Relaxed crystal structures

(ClOF2)(AsF6) (Pna21), relaxed in r2SCAN+rVV10:
{"group": "Pna2_1", "cell": {"a": 14.505, "b": 4.986, "c": 8.049}, "sites": [["As", "4a", 0.0966, 0.1063, 0], ["Cl", "4a", 0.1132, 0.3615, 0.4514], ["O", "4a", 0.1641, 0.1266, 0.4684], ["F", "4a", -0.0004, 0.2373, 0.9], ["F", "4a", 0.0305, 0.8226, 0.0526], ["F", "4a", 0.0553, 0.2579, 0.1847], ["F", "4a", 0.1212, 0.514, 0.6252], ["F", "4a", 0.1316, 0.9557, 0.8185], ["F", "4a", 0.159, 0.3905, 0.9566], ["F", "4a", 0.1782, 0.5719, 0.3572], ["F", "4a", 0.1876, 0.9728, 0.1112]]}

(BrOF2)(AsF6) (Pna21), relaxed in r2SCAN+rVV10:
{"group": "Pna2_1", "cell": {"a": 14.734, "b": 5.032, "c": 8.234}, "sites": [["As", "4a", 0.0933, 0.1085, 0], ["Br", "4a", 0.1113, 0.3533, 0.4455], ["O", "4a", 0.1695, 0.0966, 0.467], ["F", "4a", -0.0049, 0.2355, 0.9073], ["F", "4a", 0.027, 0.8275, 0.0571], ["F", "4a", 0.0533, 0.259, 0.1836], ["F", "4a", 0.1265, 0.5149, 0.6302], ["F", "4a", 0.1233, 0.9564, 0.8225], ["F", "4a", 0.1517, 0.3925, 0.9562], ["F", "4a", 0.1854, 0.5685, 0.3458], ["F", "4a", 0.1825, 0.9762, 0.1063]]}

(BrOF2)(PF6) (Pna21), relaxed in r2SCAN+rVV10:
{"group": "Pna2_1", "cell": {"a": 14.391, "b": 4.966, "c": 8.081}, "sites": [["P", "4a", 0.0903, 0.1083, 0], ["Br", "4a", 0.1124, 0.3518, 0.4413], ["O", "4a", 0.1735, 0.0953, 0.4642], ["F", "4a", -0.0036, 0.2228, 0.9104], ["F", "4a", 0.0285, 0.8415, 0.0578], ["F", "4a", 0.052, 0.2559, 0.1733], ["F", "4a", 0.1288, 0.5199, 0.6276], ["F", "4a", 0.1195, 0.9601, 0.8348], ["F", "4a", 0.1447, 0.3744, 0.9545], ["F", "4a", 0.186, 0.5705, 0.3358], ["F", "4a", 0.1759, 0.9905, 0.1007]]}

(ClOF2)(PF6) (Pna21), relaxed in r2SCAN+rVV10:
{"group": "Pna2_1", "cell": {"a": 14.184, "b": 4.92, "c": 7.89}, "sites": [["P", "4a", 0.0951, 0.1067, 0], ["Cl", "4a", 0.1135, 0.3602, 0.4482], ["O", "4a", 0.1668, 0.1245, 0.466], ["F", "4a", 0.0029, 0.2267, 0.9032], ["F", "4a", 0.0332, 0.838, 0.052], ["F", "4a", 0.0553, 0.2528, 0.1748], ["F", "4a", 0.122, 0.517, 0.6245], ["F", "4a", 0.129, 0.9614, 0.8301], ["F", "4a", 0.1533, 0.3744, 0.9568], ["F", "4a", 0.178, 0.5747, 0.3497], ["F", "4a", 0.1821, 0.9854, 0.1056]]}

SbClOF8 (Pna21), relaxed in r2SCAN+rVV10:
{"group": "Pna2_1", "cell": {"a": 14.95, "b": 5.06, "c": 8.263}, "sites": [["Sb", "4a", 0.0961, 0.104, 0], ["Cl", "4a", 0.1153, 0.3633, 0.4558], ["O", "4a", 0.1628, 0.1282, 0.4718], ["F", "4a", -0.0082, 0.2485, 0.9022], ["F", "4a", 0.0249, 0.8015, 0.0532], ["F", "4a", 0.0559, 0.2584, 0.1995], ["F", "4a", 0.1237, 0.5122, 0.6257], ["F", "4a", 0.1306, 0.954, 0.8018], ["F", "4a", 0.1624, 0.4104, 0.9561], ["F", "4a", 0.1809, 0.5668, 0.3649], ["F", "4a", 0.1925, 0.9537, 0.1139]]}
